Relaxed structures from a DFT study of a vacancy of O at the 180° domain wall on (21-30) in wurtzite ZnO

They can include metastable forms and reference structures, such as a clean host or a free molecule. Learned potentials proposed many of the starting structures, and made any amorphous part.

The defect with the wall at one place (O107Zn108), relaxed in r2SCAN+rVV10:
215
Lattice="10.3901 0 0 0 8.5351 0 -0.0003 3.0373 28.6637" pbc="T T T"
O 2.857 0.244 0.377
O 8.056 0.239 0.374
Zn 4.887 0.259 0.39
Zn 10.087 0.257 0.38
Zn 7.488 2.05 0.743
O 0.255 2.075 0.728
Zn 2.285 2.055 0.743
O 5.458 2.071 0.742
O 2.855 5.735 1.45
O 8.052 5.732 1.446
Zn 4.882 5.742 1.467
Zn 10.081 5.739 1.457
O 0.279 7.567 1.784
Zn 2.255 7.559 1.775
O 5.476 7.568 1.789
Zn 7.452 7.556 1.773
O 2.873 2.683 2.493
Zn 4.848 2.686 2.49
O 8.07 2.682 2.493
Zn 10.044 2.686 2.483
Zn 2.251 4.513 2.842
Zn 7.448 4.512 2.84
O 0.277 4.513 2.85
O 5.473 4.513 2.854
O 2.871 8.171 3.547
O 8.066 8.17 3.546
Zn 4.843 8.177 3.554
Zn 10.038 8.176 3.551
O 0.273 1.471 3.906
Zn 2.246 1.464 3.907
O 5.468 1.47 3.909
Zn 7.442 1.463 3.907
O 2.87 5.12 4.61
Zn 4.843 5.123 4.616
O 8.066 5.119 4.608
Zn 10.038 5.122 4.614
O 0.273 6.955 4.96
Zn 2.248 6.952 4.957
O 5.468 6.954 4.961
Zn 7.444 6.951 4.957
O 2.87 2.07 5.672
Zn 4.845 2.073 5.675
O 8.066 2.069 5.671
Zn 10.041 2.072 5.674
O 0.272 3.905 6.024
Zn 2.245 3.902 6.017
O 5.468 3.905 6.023
Zn 7.441 3.901 6.015
O 2.87 7.556 6.723
Zn 4.844 7.562 6.724
O 8.066 7.555 6.723
Zn 10.039 7.562 6.725
Zn 2.245 0.848 7.08
Zn 7.441 0.848 7.079
O 0.272 0.855 7.09
O 5.468 0.854 7.086
O 2.874 4.512 7.78
Zn 4.848 4.512 7.79
O 8.07 4.511 7.778
Zn 10.044 4.511 7.793
O 0.276 6.343 8.14
Zn 2.25 6.339 8.142
O 5.472 6.342 8.136
Zn 7.446 6.338 8.141
O 2.875 1.456 8.847
O 8.073 1.455 8.845
Zn 4.851 1.466 8.859
Zn 10.049 1.465 8.866
O 0.255 3.292 9.189
Zn 2.282 3.284 9.168
O 5.453 3.29 9.182
Zn 7.48 3.282 9.166
O 2.856 6.958 9.89
Zn 4.886 6.976 9.884
O 8.055 6.953 9.889
Zn 10.085 6.974 9.891
Zn 7.488 8.766 10.247
O 0.255 8.785 10.273
Zn 2.286 8.77 10.251
O 5.458 8.784 10.258
O 2.328 3.894 11.036
Zn 5.493 3.909 11.045
O 7.524 3.891 11.036
Zn 0.299 3.908 11.056
Zn 2.894 5.705 11.405
O 4.925 5.722 11.399
Zn 8.092 5.701 11.405
O 10.122 5.724 11.411
Zn 0.305 9.386 12.149
O 2.33 9.384 12.116
Zn 5.5 9.391 12.127
O 7.529 9.38 12.114
Zn 2.93 2.674 12.433
O 4.907 2.683 12.444
Zn 8.128 2.671 12.432
O 10.103 2.683 12.458
Zn 5.534 6.341 13.144
Zn 0.337 6.343 13.161
O 2.31 6.338 13.153
O 7.508 6.338 13.153
Zn 2.932 8.166 13.513
O 4.908 8.165 13.517
Zn 8.134 8.165 13.512
O 10.109 8.169 13.555
Zn 0.342 3.289 14.226
O 2.314 3.289 14.204
Zn 5.54 3.293 14.207
O 7.512 3.284 14.204
Zn 2.941 5.115 14.561
O 4.914 5.12 14.559
Zn 8.134 5.112 14.559
O 10.108 5.122 14.579
Zn 0.342 8.772 15.336
O 2.314 8.773 15.28
Zn 5.535 8.773 15.281
O 7.511 8.769 15.283
Zn 2.937 2.072 15.615
O 4.913 2.072 15.613
Zn 8.135 2.069 15.617
O 10.109 2.079 15.645
Zn 0.349 5.719 16.339
O 2.321 5.725 16.321
Zn 5.528 5.726 16.323
O 7.505 5.722 16.319
Zn 8.145 7.544 16.679
Zn 2.926 7.557 16.696
O 4.907 7.556 16.69
O 10.119 7.544 16.751
Zn 0.344 2.676 17.42
O 2.317 2.68 17.379
Zn 5.528 2.68 17.378
O 7.508 2.681 17.383
Zn 2.926 4.511 17.745
O 4.907 4.51 17.739
Zn 8.147 4.507 17.723
O 10.122 4.524 17.782
O 2.248 8.15 18.446
Zn 5.588 8.155 18.438
O 7.561 8.133 18.466
Zn 0.268 8.022 18.604
O 10.117 9.929 18.786
Zn 2.927 9.967 18.769
O 4.908 9.972 18.769
Zn 8.144 9.988 18.777
O 2.249 5.149 19.479
Zn 5.59 5.138 19.476
O 7.563 5.178 19.482
Zn 0.269 5.338 19.515
Zn 2.966 6.946 19.825
O 4.915 6.945 19.826
Zn 8.395 6.948 19.823
Zn 0.35 10.643 20.512
O 2.321 10.616 20.524
Zn 5.524 10.61 20.525
O 7.503 10.622 20.524
O 10.118 3.949 20.834
Zn 2.93 3.917 20.854
O 4.91 3.911 20.859
Zn 8.142 3.909 20.871
Zn 0.268 7.498 21.354
O 7.562 7.547 21.524
O 2.248 7.556 21.551
Zn 5.589 7.558 21.562
O 10.122 9.347 21.873
Zn 2.925 9.367 21.916
O 4.907 9.37 21.922
Zn 8.147 9.387 21.913
Zn 0.351 4.519 22.615
O 2.321 4.515 22.625
Zn 5.529 4.517 22.625
O 7.506 4.513 22.628
O 10.12 6.367 22.901
Zn 8.145 6.338 22.968
Zn 2.928 6.356 22.955
O 4.908 6.352 22.963
Zn 0.342 9.968 23.645
O 2.315 9.99 23.679
Zn 5.533 9.991 23.681
O 7.51 9.986 23.672
Zn 2.941 3.284 24.021
O 4.914 3.289 24.028
Zn 8.137 3.281 24.021
O 10.111 3.276 24
O 2.315 6.946 24.727
Zn 5.533 6.949 24.73
O 7.509 6.942 24.723
Zn 0.344 6.956 24.682
Zn 2.941 8.771 25.088
O 4.913 8.775 25.096
Zn 8.136 8.768 25.084
O 10.106 8.775 25.077
Zn 0.335 3.891 25.774
O 2.309 3.897 25.782
Zn 5.533 3.897 25.796
O 7.508 3.896 25.781
Zn 2.933 5.724 26.14
O 4.908 5.726 26.14
Zn 8.135 5.723 26.14
O 10.109 5.731 26.104
O 7.503 9.377 26.847
Zn 0.331 9.387 26.85
O 2.307 9.38 26.851
Zn 5.527 9.389 26.867
Zn 2.899 11.207 27.172
O 4.927 11.213 27.189
Zn 8.096 11.203 27.17
O 10.124 11.213 27.176
O 2.326 6.341 27.889
O 7.526 6.337 27.888
Zn 0.298 6.357 27.864
Zn 5.494 6.359 27.889
Zn 2.893 8.153 28.249
Zn 8.091 8.15 28.246
O 4.924 8.168 28.262
O 10.121 8.167 28.25

The defect with the wall at one place (O107Zn108), relaxed in r2SCAN+rVV10:
215
Lattice="10.3901 0 0 0 8.5351 0 -0.0003 3.0373 28.6637" pbc="T T T"
O 2.864 0.239 0.403
O 8.06 0.242 0.404
Zn 4.895 0.256 0.413
Zn 10.089 0.255 0.424
Zn 2.296 2.049 0.773
O 0.265 2.071 0.78
O 5.463 2.069 0.766
Zn 7.494 2.053 0.774
O 2.86 5.729 1.482
Zn 4.889 5.738 1.495
O 8.058 5.732 1.484
Zn 10.084 5.733 1.517
O 0.286 7.565 1.826
Zn 2.261 7.554 1.8
O 5.482 7.565 1.812
Zn 7.459 7.557 1.802
O 2.881 2.686 2.52
Zn 4.855 2.689 2.513
O 8.079 2.686 2.521
Zn 10.052 2.691 2.53
O 0.281 4.517 2.924
Zn 2.256 4.514 2.88
O 5.482 4.512 2.885
Zn 7.458 4.514 2.882
O 2.878 8.168 3.572
Zn 4.85 8.176 3.575
O 8.076 8.172 3.572
Zn 10.048 8.172 3.594
O 0.283 1.469 3.947
Zn 2.256 1.461 3.927
O 5.476 1.469 3.927
Zn 7.449 1.463 3.929
Zn 4.855 5.121 4.648
O 8.076 5.121 4.649
O 2.879 5.118 4.651
Zn 10.048 5.121 4.705
O 0.282 6.962 5.014
Zn 2.255 6.953 4.985
O 5.478 6.955 4.981
Zn 7.454 6.956 4.983
O 2.885 2.071 5.686
Zn 4.862 2.075 5.691
O 8.069 2.074 5.689
Zn 10.04 2.067 5.707
Zn 2.245 3.893 6.046
O 0.271 3.892 6.12
O 5.483 3.905 6.058
Zn 7.464 3.906 6.065
Zn 4.862 7.565 6.746
O 8.073 7.564 6.747
O 2.882 7.565 6.75
Zn 10.046 7.56 6.788
O 0.268 0.873 7.149
Zn 2.242 0.856 7.09
O 5.483 0.859 7.106
Zn 7.464 0.86 7.113
O 2.828 4.483 7.834
Zn 4.8 4.504 7.805
O 8.142 4.499 7.814
Zn 10.123 4.37 7.973
Zn 2.245 6.337 8.144
O 5.482 6.321 8.136
Zn 7.463 6.315 8.136
O 0.273 6.277 8.154
O 2.825 1.527 8.849
Zn 4.798 1.487 8.843
O 8.14 1.499 8.847
Zn 10.121 1.688 8.883
Zn 1.993 3.296 9.19
O 5.472 3.294 9.192
Zn 7.42 3.295 9.192
O 2.885 6.97 9.892
Zn 4.865 6.958 9.892
O 8.068 6.966 9.891
Zn 10.039 6.992 9.879
O 0.271 8.833 10.201
Zn 2.246 8.792 10.238
O 5.478 8.795 10.225
Zn 7.458 8.802 10.22
Zn 10.121 3.845 10.717
O 2.825 3.895 10.891
Zn 4.798 3.906 10.928
O 8.14 3.904 10.917
O 0.265 5.694 11.238
Zn 2.24 5.735 11.28
O 5.481 5.718 11.288
Zn 7.463 5.715 11.282
O 2.882 9.396 11.995
Zn 4.859 9.4 11.991
O 8.067 9.399 11.992
Zn 10.037 9.402 11.981
O 0.268 2.715 12.266
Zn 2.242 2.686 12.334
O 5.479 2.7 12.329
Zn 7.46 2.704 12.32
O 2.877 6.333 13.038
Zn 4.855 6.338 13.047
O 8.073 6.337 13.045
Zn 10.046 6.314 13.01
O 0.276 8.158 13.365
Zn 2.251 8.164 13.387
O 5.473 8.171 13.394
Zn 7.446 8.167 13.386
Zn 10.043 3.302 14.046
O 2.878 3.289 14.089
Zn 4.854 3.296 14.095
O 8.072 3.293 14.092
O 0.281 5.121 14.441
Zn 2.251 5.116 14.45
O 5.473 5.122 14.461
Zn 7.446 5.119 14.453
O 2.878 8.778 15.147
O 8.078 8.779 15.148
Zn 10.052 8.772 15.139
Zn 4.853 8.779 15.161
O 0.277 2.078 15.469
Zn 2.252 2.07 15.505
O 5.478 2.073 15.505
Zn 7.454 2.071 15.505
O 2.882 5.724 16.213
Zn 4.858 5.736 16.232
O 8.079 5.727 16.216
Zn 10.054 5.733 16.214
O 0.262 7.559 16.541
Zn 2.289 7.55 16.536
Zn 7.487 7.554 16.538
O 5.458 7.559 16.555
Zn 10.087 2.702 17.229
O 2.859 2.684 17.254
Zn 4.891 2.705 17.254
O 8.059 2.688 17.254
O 0.264 4.513 17.615
Zn 2.293 4.497 17.612
O 5.46 4.514 17.628
Zn 7.491 4.5 17.614
Zn 0.296 8.174 18.409
O 2.327 8.158 18.404
Zn 5.497 8.177 18.419
O 7.527 8.163 18.407
Zn 2.896 9.969 18.773
O 4.925 9.989 18.771
Zn 8.098 9.974 18.772
O 10.128 9.993 18.757
Zn 0.301 5.122 19.486
O 2.33 5.116 19.476
Zn 5.501 5.125 19.496
O 7.528 5.119 19.479
Zn 2.93 6.94 19.803
Zn 8.127 6.943 19.805
O 4.907 6.951 19.818
O 10.104 6.951 19.813
Zn 0.337 10.604 20.512
O 2.311 10.601 20.523
Zn 5.534 10.605 20.519
O 7.509 10.601 20.522
Zn 2.934 3.896 20.87
O 4.909 3.896 20.883
Zn 8.131 3.897 20.872
O 10.105 3.896 20.88
Zn 0.343 7.56 21.581
O 2.316 7.554 21.576
Zn 5.538 7.561 21.584
O 7.511 7.555 21.577
Zn 2.939 9.382 21.937
O 4.913 9.389 21.939
Zn 8.135 9.383 21.937
O 10.109 9.39 21.936
Zn 0.343 4.506 22.644
O 2.315 4.503 22.638
Zn 5.538 4.506 22.646
O 7.511 4.503 22.64
Zn 2.938 6.335 22.987
O 4.913 6.338 22.991
Zn 8.134 6.336 22.988
O 10.109 6.339 22.991
Zn 0.34 9.991 23.704
O 2.316 9.988 23.701
Zn 5.536 9.992 23.705
O 7.512 9.989 23.702
Zn 2.941 3.285 24.046
Zn 8.137 3.286 24.047
O 4.914 3.289 24.053
O 10.11 3.289 24.054
Zn 0.343 6.946 24.756
O 2.316 6.939 24.753
Zn 5.538 6.946 24.754
O 7.512 6.939 24.754
Zn 2.942 8.767 25.11
O 4.915 8.773 25.117
Zn 8.138 8.767 25.111
O 10.111 8.774 25.121
Zn 0.339 3.895 25.823
O 2.313 3.895 25.809
Zn 5.535 3.896 25.82
O 7.509 3.896 25.811
Zn 2.937 5.722 26.172
O 4.912 5.726 26.167
Zn 8.133 5.724 26.173
O 10.107 5.727 26.171
Zn 0.335 9.384 26.896
O 2.312 9.375 26.876
Zn 5.533 9.385 26.889
O 7.51 9.376 26.878
Zn 2.905 11.202 27.197
O 4.932 11.209 27.213
Zn 8.102 11.204 27.2
O 10.13 11.211 27.221
O 2.33 6.338 27.921
O 7.53 6.343 27.921
Zn 0.3 6.358 27.922
Zn 5.5 6.36 27.915
Zn 2.898 8.151 28.279
O 4.928 8.168 28.289
Zn 8.1 8.155 28.283
O 10.131 8.169 28.305

The defect with the wall at one place (O107Zn108), relaxed in r2SCAN+rVV10:
215
Lattice="10.3901 0 0 0 8.5351 0 -0.0003 3.0373 28.6637" pbc="T T T"
O 2.857 0.239 0.387
O 8.054 0.239 0.386
Zn 4.888 0.256 0.399
Zn 10.084 0.255 0.398
Zn 2.289 2.05 0.758
Zn 7.486 2.049 0.759
O 0.259 2.069 0.755
O 5.456 2.069 0.755
O 2.854 5.734 1.461
Zn 4.882 5.742 1.478
O 8.05 5.734 1.461
Zn 10.078 5.741 1.479
O 0.278 7.569 1.806
Zn 2.255 7.558 1.789
O 5.475 7.568 1.802
Zn 7.452 7.558 1.789
O 2.874 2.682 2.508
Zn 4.849 2.686 2.503
O 8.07 2.682 2.508
Zn 10.044 2.685 2.506
O 0.277 4.514 2.87
Zn 2.251 4.513 2.854
O 5.473 4.513 2.865
Zn 7.447 4.513 2.855
O 2.87 8.17 3.562
Zn 4.844 8.177 3.569
O 8.067 8.169 3.563
Zn 10.039 8.176 3.575
O 0.273 1.471 3.928
Zn 2.247 1.463 3.922
O 5.469 1.47 3.922
Zn 7.443 1.463 3.922
O 2.871 5.12 4.622
Zn 4.843 5.123 4.628
O 8.067 5.119 4.623
Zn 10.039 5.123 4.635
O 0.272 6.955 4.988
Zn 2.248 6.952 4.974
O 5.469 6.954 4.976
Zn 7.445 6.951 4.976
O 2.871 2.072 5.685
Zn 4.846 2.075 5.688
O 8.067 2.071 5.686
Zn 10.042 2.074 5.696
O 0.272 3.909 6.047
Zn 2.245 3.904 6.03
O 5.469 3.906 6.036
Zn 7.442 3.903 6.032
O 2.871 7.554 6.74
Zn 4.846 7.56 6.742
O 8.068 7.551 6.743
Zn 10.041 7.557 6.759
Zn 2.245 0.848 7.091
Zn 7.442 0.846 7.091
O 0.273 0.854 7.107
O 5.47 0.853 7.095
O 2.874 4.519 7.791
Zn 4.849 4.517 7.802
O 8.071 4.513 7.794
Zn 10.045 4.517 7.817
O 0.273 6.347 8.186
Zn 2.247 6.343 8.162
O 5.477 6.344 8.157
Zn 7.452 6.34 8.169
O 2.876 1.46 8.854
Zn 4.852 1.464 8.867
O 8.073 1.454 8.856
Zn 10.049 1.466 8.882
O 0.258 3.292 9.208
Zn 2.288 3.287 9.178
O 5.448 3.29 9.191
Zn 7.474 3.278 9.174
O 8.07 6.949 9.918
O 2.851 6.965 9.909
Zn 4.88 6.974 9.904
Zn 10.105 6.972 9.958
O 0.255 8.797 10.296
Zn 2.283 8.781 10.26
O 5.462 8.782 10.263
Zn 7.49 8.763 10.256
O 2.338 3.898 11.042
O 7.514 3.887 11.041
Zn 0.311 3.903 11.072
Zn 5.479 3.911 11.053
Zn 2.874 5.716 11.428
O 4.914 5.723 11.419
Zn 8.101 5.685 11.418
O 10.131 5.711 11.479
O 2.338 9.395 12.123
Zn 5.49 9.398 12.129
O 7.525 9.39 12.12
Zn 0.316 9.395 12.178
Zn 8.141 2.673 12.431
Zn 2.919 2.687 12.457
O 4.901 2.688 12.46
O 10.118 2.701 12.502
Zn 5.583 6.331 13.15
O 2.244 6.328 13.168
O 7.555 6.306 13.187
Zn 0.263 6.198 13.319
Zn 2.925 8.14 13.491
O 4.904 8.143 13.496
O 10.112 8.101 13.513
Zn 8.139 8.159 13.494
O 2.247 3.327 14.199
Zn 5.594 3.317 14.198
O 7.564 3.35 14.198
Zn 0.268 3.517 14.241
Zn 2.968 5.12 14.545
O 4.915 5.121 14.543
Zn 8.397 5.117 14.544
Zn 0.35 8.815 15.24
O 2.32 8.79 15.248
O 7.503 8.793 15.247
Zn 5.526 8.784 15.251
Zn 2.928 2.092 15.57
O 4.909 2.086 15.575
Zn 8.14 2.08 15.588
O 10.117 2.121 15.554
Zn 0.266 5.669 16.071
O 7.561 5.719 16.243
O 2.247 5.729 16.27
Zn 5.589 5.73 16.279
Zn 2.924 7.539 16.636
O 4.906 7.541 16.641
O 10.121 7.517 16.594
Zn 8.146 7.559 16.633
Zn 0.349 2.69 17.335
O 2.32 2.687 17.346
Zn 5.528 2.689 17.343
O 7.505 2.684 17.348
O 10.118 4.538 17.62
Zn 2.926 4.529 17.672
O 4.907 4.524 17.68
Zn 8.144 4.51 17.685
Zn 0.343 8.139 18.361
O 2.315 8.163 18.398
Zn 5.533 8.164 18.396
O 7.51 8.159 18.39
Zn 2.939 9.993 18.744
O 4.914 9.995 18.748
Zn 8.134 9.99 18.745
O 10.111 9.981 18.721
Zn 0.343 5.125 19.4
O 2.315 5.121 19.444
Zn 5.532 5.118 19.446
O 7.509 5.117 19.44
Zn 2.94 6.948 19.808
O 4.914 6.948 19.811
Zn 8.133 6.946 19.805
O 10.105 6.947 19.793
Zn 0.34 10.597 20.489
O 2.313 10.601 20.508
Zn 5.538 10.602 20.511
O 7.513 10.601 20.508
Zn 2.936 3.898 20.85
Zn 8.138 3.898 20.849
O 10.113 3.903 20.823
O 4.912 3.898 20.857
Zn 0.34 7.554 21.555
O 2.314 7.555 21.57
Zn 5.536 7.556 21.572
O 7.511 7.554 21.567
Zn 2.938 9.386 21.92
O 4.913 9.387 21.925
Zn 8.135 9.384 21.921
O 10.109 9.388 21.913
Zn 0.339 4.504 22.596
O 2.313 4.504 22.615
Zn 5.537 4.506 22.619
O 7.512 4.504 22.613
Zn 2.937 6.333 22.977
O 4.912 6.335 22.981
Zn 8.135 6.334 22.976
O 10.109 6.334 22.969
Zn 0.34 9.993 23.68
O 2.315 9.991 23.686
Zn 5.535 9.994 23.69
O 7.51 9.991 23.685
Zn 2.939 3.289 24.025
O 4.912 3.292 24.033
Zn 8.136 3.288 24.025
O 10.109 3.294 24.02
Zn 0.341 6.944 24.733
O 2.314 6.939 24.74
Zn 5.536 6.946 24.742
O 7.51 6.939 24.739
Zn 2.94 8.768 25.092
O 4.912 8.774 25.1
Zn 8.136 8.768 25.092
O 10.109 8.774 25.094
Zn 0.335 3.896 25.793
O 2.31 3.896 25.79
Zn 5.531 3.897 25.802
O 7.507 3.896 25.789
O 10.104 5.726 26.15
Zn 2.934 5.722 26.158
O 4.909 5.726 26.154
Zn 8.131 5.722 26.158
Zn 0.332 9.387 26.868
O 2.308 9.377 26.858
Zn 5.528 9.387 26.872
O 7.505 9.377 26.857
Zn 2.9 11.204 27.18
O 4.928 11.212 27.197
Zn 8.097 11.204 27.179
O 10.125 11.213 27.194
O 2.328 6.34 27.907
O 7.524 6.339 27.906
Zn 0.298 6.358 27.9
Zn 5.494 6.359 27.903
Zn 2.895 8.154 28.259
O 4.925 8.169 28.272
Zn 8.091 8.154 28.26
O 10.122 8.17 28.272

The defect with the wall at one place (O107Zn108), relaxed in r2SCAN+rVV10:
215
Lattice="10.3901 0 0 0 8.5351 0 -0.0003 3.0373 28.6637" pbc="T T T"
O 2.86 0.238 0.389
O 8.057 0.238 0.386
Zn 4.89 0.254 0.4
Zn 10.088 0.253 0.399
Zn 2.292 2.05 0.758
Zn 7.489 2.049 0.756
O 0.262 2.068 0.753
O 5.459 2.068 0.753
O 2.857 5.733 1.464
Zn 4.885 5.741 1.479
O 8.053 5.732 1.462
Zn 10.081 5.74 1.479
O 0.281 7.567 1.807
Zn 2.258 7.557 1.792
O 5.478 7.567 1.804
Zn 7.455 7.557 1.789
O 2.877 2.683 2.507
Zn 4.851 2.687 2.5
O 8.073 2.682 2.505
Zn 10.047 2.685 2.503
O 0.279 4.513 2.872
Zn 2.254 4.513 2.859
O 5.475 4.513 2.869
Zn 7.45 4.512 2.856
O 2.872 8.168 3.566
Zn 4.845 8.175 3.571
O 8.069 8.168 3.563
Zn 10.042 8.173 3.577
O 0.275 1.469 3.923
Zn 2.248 1.463 3.919
O 5.471 1.469 3.918
Zn 7.444 1.462 3.916
O 2.871 5.12 4.628
Zn 4.844 5.124 4.632
O 8.067 5.119 4.625
Zn 10.04 5.123 4.635
O 0.273 6.955 4.992
Zn 2.249 6.952 4.981
O 5.469 6.955 4.981
Zn 7.445 6.951 4.976
O 2.87 2.074 5.681
Zn 4.844 2.075 5.68
O 8.067 2.072 5.678
Zn 10.041 2.074 5.688
O 0.271 3.906 6.049
Zn 2.245 3.905 6.04
O 5.469 3.905 6.04
Zn 7.443 3.902 6.036
Zn 4.844 7.559 6.749
O 8.066 7.552 6.744
O 2.867 7.556 6.751
Zn 10.042 7.553 6.766
Zn 7.44 0.849 7.082
O 0.271 0.855 7.101
Zn 2.243 0.855 7.088
O 5.467 0.857 7.09
O 2.869 4.513 7.801
Zn 4.842 4.517 7.8
O 8.063 4.508 7.799
Zn 10.036 4.519 7.811
O 0.268 6.345 8.196
Zn 2.242 6.339 8.165
O 5.462 6.344 8.165
Zn 7.436 6.336 8.156
O 8.067 1.46 8.845
O 2.87 1.468 8.851
Zn 4.844 1.464 8.856
Zn 10.041 1.459 8.87
O 0.279 3.291 9.215
Zn 2.253 3.296 9.22
O 5.462 3.294 9.213
Zn 7.435 3.284 9.207
O 2.861 6.942 9.939
Zn 4.841 6.949 9.941
O 8.072 6.945 9.918
Zn 10.047 6.954 9.982
Zn 2.274 8.778 10.239
O 5.445 8.777 10.248
Zn 7.47 8.767 10.232
O 0.248 8.787 10.279
O 8.059 3.887 10.95
O 2.843 3.934 10.968
Zn 4.873 3.939 10.959
Zn 10.087 3.91 10.962
Zn 2.229 5.734 11.34
O 5.482 5.736 11.326
Zn 7.511 5.702 11.31
O 0.204 5.727 11.41
O 2.334 9.391 12.105
Zn 5.474 9.405 12.107
O 7.512 9.379 12.102
Zn 0.309 9.392 12.157
Zn 8.105 2.643 12.466
Zn 2.869 2.674 12.481
O 4.909 2.681 12.471
O 10.138 2.687 12.511
O 2.253 6.337 13.206
Zn 5.562 6.345 13.193
O 7.586 6.301 13.187
Zn 0.233 6.189 13.354
Zn 2.921 8.143 13.482
O 10.113 8.098 13.502
O 4.901 8.151 13.489
Zn 8.141 8.15 13.477
O 2.241 3.331 14.206
Zn 5.59 3.316 14.188
O 7.562 3.353 14.203
Zn 0.263 3.518 14.225
Zn 2.969 5.122 14.547
O 4.916 5.119 14.55
Zn 8.41 5.121 14.524
Zn 0.351 8.822 15.226
O 2.321 8.798 15.244
Zn 5.529 8.793 15.245
O 7.505 8.796 15.233
Zn 2.932 2.095 15.578
O 4.911 2.091 15.578
Zn 8.143 2.079 15.593
O 10.118 2.128 15.552
Zn 0.272 5.676 16.083
O 7.571 5.716 16.233
O 2.25 5.73 16.277
Zn 5.599 5.731 16.285
Zn 2.926 7.543 16.629
O 4.91 7.543 16.633
O 10.123 7.525 16.586
Zn 8.147 7.561 16.622
Zn 0.352 2.691 17.333
O 2.322 2.691 17.349
Zn 5.531 2.69 17.346
O 7.507 2.685 17.349
O 10.12 4.54 17.62
Zn 2.931 4.531 17.677
O 4.912 4.527 17.681
Zn 8.145 4.512 17.682
Zn 0.345 8.142 18.356
O 2.317 8.164 18.393
Zn 5.535 8.164 18.392
O 7.512 8.159 18.382
Zn 2.94 9.993 18.746
O 4.915 9.995 18.749
Zn 8.136 9.989 18.745
O 10.112 9.983 18.721
Zn 0.344 5.126 19.401
O 2.317 5.121 19.448
Zn 5.535 5.12 19.45
O 7.511 5.118 19.438
Zn 8.134 6.948 19.801
O 10.107 6.949 19.788
Zn 2.94 6.95 19.806
O 4.915 6.95 19.808
Zn 0.34 10.597 20.49
O 2.314 10.6 20.509
Zn 5.539 10.602 20.512
O 7.514 10.6 20.507
Zn 8.138 3.898 20.849
O 10.113 3.903 20.823
Zn 2.937 3.897 20.853
O 4.913 3.898 20.858
Zn 0.341 7.554 21.553
O 2.315 7.555 21.568
Zn 5.537 7.557 21.571
O 7.512 7.554 21.563
Zn 2.938 9.385 21.922
O 4.913 9.387 21.925
Zn 8.136 9.384 21.922
O 10.11 9.387 21.912
Zn 0.339 4.503 22.597
O 2.314 4.504 22.617
Zn 5.537 4.505 22.621
O 7.513 4.504 22.612
Zn 2.938 6.333 22.976
O 4.913 6.335 22.979
Zn 8.136 6.334 22.974
O 10.109 6.334 22.967
Zn 0.34 9.992 23.68
O 2.315 9.99 23.687
Zn 5.535 9.993 23.691
O 7.511 9.99 23.685
Zn 2.939 3.288 24.027
O 4.913 3.291 24.034
Zn 8.137 3.287 24.025
O 10.11 3.293 24.02
Zn 0.342 6.943 24.731
O 2.315 6.939 24.739
Zn 5.537 6.945 24.741
O 7.511 6.939 24.737
Zn 2.94 8.768 25.094
O 4.913 8.773 25.101
Zn 8.137 8.767 25.092
O 10.109 8.773 25.094
Zn 0.336 3.895 25.793
O 2.311 3.896 25.791
Zn 5.532 3.896 25.803
O 7.508 3.895 25.789
O 10.106 5.726 26.148
Zn 2.935 5.722 26.158
O 4.909 5.725 26.153
Zn 8.132 5.722 26.156
Zn 0.333 9.385 26.868
O 2.309 9.377 26.859
Zn 5.529 9.386 26.873
O 7.505 9.376 26.858
Zn 2.901 11.204 27.182
O 4.929 11.211 27.198
Zn 8.098 11.203 27.18
O 10.126 11.212 27.193
O 2.329 6.339 27.906
O 7.525 6.339 27.904
Zn 0.299 6.357 27.899
Zn 5.495 6.359 27.902
Zn 2.896 8.153 28.262
O 4.926 8.169 28.274
Zn 8.093 8.153 28.26
O 10.123 8.169 28.272
